Relaxed surfaces of AgGe3Te4 (Pm)

Miller indices refer to the conventional cell with roughly a = 7.3 Å, b = 4.2 Å, c = 7.4 Å, beta = 109.6°. A slab's termination, or an adsorbate's site, needn't be the most stable one. Unless it was free, the lattice is the bulk crystal's, which may come from another functional.

A (10-1) slab (2 Ag, 6 Ge and 8 Te atoms), relaxed in r2SCAN+rVV10 with the first 8 atoms held:
16
Lattice="4.126 0 0 0 8.4138 0 0 0 23.3728" pbc="T T F"
Ge 2.063 2.068 10.087
Ge 2.063 6.246 10.056
Te 0 0.165 10.245
Te 0 4.363 10.216
Ag 0 4.37 13.127
Ge 0 0.179 13.156
Te 2.063 2.298 13.21
Te 2.063 6.524 13.226
Te 2.063 6.38 7.246
Te 2.063 2.128 7.275
Ag 0 8.406 7.336
Ge 0 4.222 7.453
Ge 2.063 2.208 15.913
Ge 2.063 6.407 15.927
Te 0 0.375 16.267
Te 0 4.588 16.278

A (10-1) slab (2 Ag, 6 Ge and 8 Te atoms), relaxed in r2SCAN+rVV10 with the first 8 atoms held:
16
Lattice="4.126 0 0 0 8.4138 0 0 0 23.3728" pbc="T T F"
Te 2.063 2.128 6.025
Te 2.063 6.38 5.996
Ag 0 8.406 6.086
Ge 0 4.222 6.203
Ge 2.063 2.068 8.837
Ge 2.063 6.246 8.806
Te 0 0.165 8.995
Te 0 4.363 8.966
Ge 0 0.149 11.939
Te 2.063 2.292 11.972
Te 2.063 6.487 11.957
Ag 0 4.329 12.172
Ge 2.063 2.183 14.677
Ge 2.063 6.39 14.675
Te 0 0.344 15.018
Te 0 4.583 15.133

A (10-1) slab (2 Ag, 6 Ge and 8 Te atoms), relaxed in r2SCAN+rVV10 with the first 8 atoms held:
16
Lattice="4.126 0 0 0 8.4138 0 0 0 23.3728" pbc="T T F"
Te 0 4.588 5.845
Te 0 0.375 5.856
Ge 2.063 2.208 6.21
Ge 2.063 6.407 6.196
Te 2.063 2.298 8.912
Te 2.063 6.524 8.897
Ge 0 0.179 8.967
Ag 0 4.37 8.995
Te 0 0.144 11.824
Te 0 4.36 12.044
Ge 2.063 2.026 12.161
Ge 2.063 6.293 12.348
Ge 0 4.149 14.781
Ag 0 8.336 14.796
Te 2.063 2.055 14.929
Te 2.063 6.355 15.082

A (10-1) slab with CO added as an adsorbate (4 Ag, 1 C, 12 Ge, 1 O and 16 Te atoms), relaxed in r2SCAN+rVV10 with the first 16 atoms held:
34
Lattice="8.252 0 0 0 8.4138 0 0 0 23.3728" pbc="T T F"
Te 0 4.588 5.845
Te 4.126 4.588 5.845
Te 0 0.375 5.856
Te 4.126 0.375 5.856
Ge 2.063 2.208 6.21
Ge 6.189 2.208 6.21
Ge 2.063 6.407 6.196
Ge 6.189 6.407 6.196
Te 2.063 2.298 8.912
Te 6.189 2.298 8.912
Te 2.063 6.524 8.897
Te 6.189 6.524 8.897
Ge 0 0.179 8.967
Ge 4.126 0.179 8.967
Ag 0 4.37 8.995
Ag 4.126 4.37 8.995
Te 4.126 0.159 11.819
Te 0 0.154 11.864
Te 0 4.377 12.034
Te 4.126 4.382 12.025
Ge 2.057 2.059 12.161
Ge 6.195 2.059 12.161
Ge 2.061 6.34 12.293
Ge 6.191 6.34 12.293
Ge 0 4.214 14.765
Ge 4.126 4.237 14.757
Ag 4.126 8.41 14.799
Te 2.081 2.122 14.928
Te 6.171 2.122 14.928
Te 2.072 6.396 15.03
Te 6.18 6.396 15.03
Ag 0 0.034 15.111
C 0 0.417 17.498
O 0 1.254 18.257

A (10-1) slab with CO added as an adsorbate (4 Ag, 1 C, 12 Ge, 1 O and 16 Te atoms), relaxed in r2SCAN+rVV10 with the first 16 atoms held:
34
Lattice="8.252 0 0 0 8.4138 0 0 0 23.3728" pbc="T T F"
Te 0 4.588 5.845
Te 4.126 4.588 5.845
Te 0 0.375 5.856
Te 4.126 0.375 5.856
Ge 2.063 2.208 6.21
Ge 6.189 2.208 6.21
Ge 2.063 6.407 6.196
Ge 6.189 6.407 6.196
Te 2.063 2.298 8.912
Te 6.189 2.298 8.912
Te 2.063 6.524 8.897
Te 6.189 6.524 8.897
Ge 0 0.179 8.967
Ge 4.126 0.179 8.967
Ag 0 4.37 8.995
Ag 4.126 4.37 8.995
Te 4.126 0.158 11.819
Te 0 0.158 11.87
Te -0.001 4.378 12.036
Te 4.126 4.38 12.023
Ge 2.059 2.053 12.148
Ge 6.192 2.053 12.147
Ge 2.06 6.328 12.31
Ge 6.19 6.328 12.31
Ge -0.001 4.182 14.767
Ge 4.124 4.157 14.753
Ag 4.125 8.377 14.797
Te 2.078 2.104 14.914
Te 6.172 2.104 14.914
Te 2.08 6.372 15.046
Te 6.171 6.372 15.045
Ag 8.25 8.358 15.106
C 8.238 8.343 17.48
O 8.197 7.608 18.338

A (10-1) slab with CO added as an adsorbate (4 Ag, 1 C, 12 Ge, 1 O and 16 Te atoms), relaxed in r2SCAN+rVV10 with the first 16 atoms held:
34
Lattice="8.252 0 0 0 8.4138 0 0 0 23.3728" pbc="T T F"
Te 2.063 2.128 6.025
Te 6.189 2.128 6.025
Te 2.063 6.38 5.996
Te 6.189 6.38 5.996
Ag 0 8.406 6.086
Ag 4.126 8.406 6.086
Ge 0 4.222 6.203
Ge 4.126 4.222 6.203
Ge 2.063 2.068 8.837
Ge 6.189 2.068 8.837
Ge 2.063 6.246 8.806
Ge 6.189 6.246 8.806
Te 0 0.165 8.995
Te 4.126 0.165 8.995
Te 0 4.363 8.966
Te 4.126 4.363 8.966
Ge 0.003 0.15 11.949
Ge 4.122 0.15 11.948
Te 2.062 2.292 11.969
Te 6.188 2.293 11.974
Te 2.062 6.48 11.963
Te 6.188 6.485 11.968
Ag 0.001 4.337 12.208
Ag 4.122 4.337 12.212
Ge 2.062 2.195 14.677
Ge 6.188 2.192 14.682
Ge 2.062 6.386 14.699
Ge 6.188 6.386 14.69
Te -0.001 0.354 15.025
Te 4.123 0.354 15.025
Te 4.126 4.573 15.171
Te 8.248 4.572 15.169
C 2.064 6.964 17.777
O 2.067 7.684 18.644
